Relaxed crystal structures

Nb2CN (P63/mmc), relaxed in r2SCAN:
{"group": "P6_3/mmc", "cell": {"a": 3.143, "c": 20.842}, "sites": [["Nb", "4e", 0, 0, 0.1808], ["Nb", "4f", "1/3", "2/3", 0.0666], ["N", "2c", "1/3", "2/3", 0.25], ["N", "2a", 0, 0, 0], ["C", "4f", "1/3", "2/3", 0.6234]]}

KNb3C2S2 (P63/mmc), relaxed in r2SCAN:
{"group": "P6_3/mmc", "cell": {"a": 3.381, "c": 25.129}, "sites": [["Nb", "2a", 0, 0, 0], ["C", "4f", "1/3", "2/3", 0.0511], ["Nb", "4f", "1/3", "2/3", 0.5904], ["S", "4e", 0, 0, 0.1569], ["K", "2c", "1/3", "2/3", 0.25]]}

Nb4C3S (P63/mmc), relaxed in r2SCAN:
{"group": "P6_3/mmc", "cell": {"a": 3.209, "c": 22.271}, "sites": [["Nb", "4e", 0, 0, 0.1678], ["Nb", "4f", "1/3", "2/3", 0.0597], ["S", "2c", "1/3", "2/3", 0.25], ["C", "2a", 0, 0, 0], ["C", "4f", "1/3", "2/3", 0.6158]]}

Nb2Mo2SiC3 (P63/mmc), relaxed in r2SCAN:
{"group": "P6_3/mmc", "cell": {"a": 3.157, "c": 22.384}, "sites": [["Mo", "4e", 0, 0, 0.1652], ["Nb", "4f", "1/3", "2/3", 0.0603], ["Si", "2c", "1/3", "2/3", 0.25], ["C", "2a", 0, 0, 0], ["C", "4f", "1/3", "2/3", 0.6172]]}

Nb2W2AlC3 (P63/mmc), relaxed in r2SCAN:
{"group": "P6_3/mmc", "cell": {"a": 3.118, "c": 23.665}, "sites": [["W", "4e", 0, 0, 0.1569], ["Nb", "4f", "1/3", "2/3", 0.0571], ["Al", "2c", "1/3", "2/3", 0.25], ["C", "2a", 0, 0, 0], ["C", "4f", "1/3", "2/3", 0.6125]]}
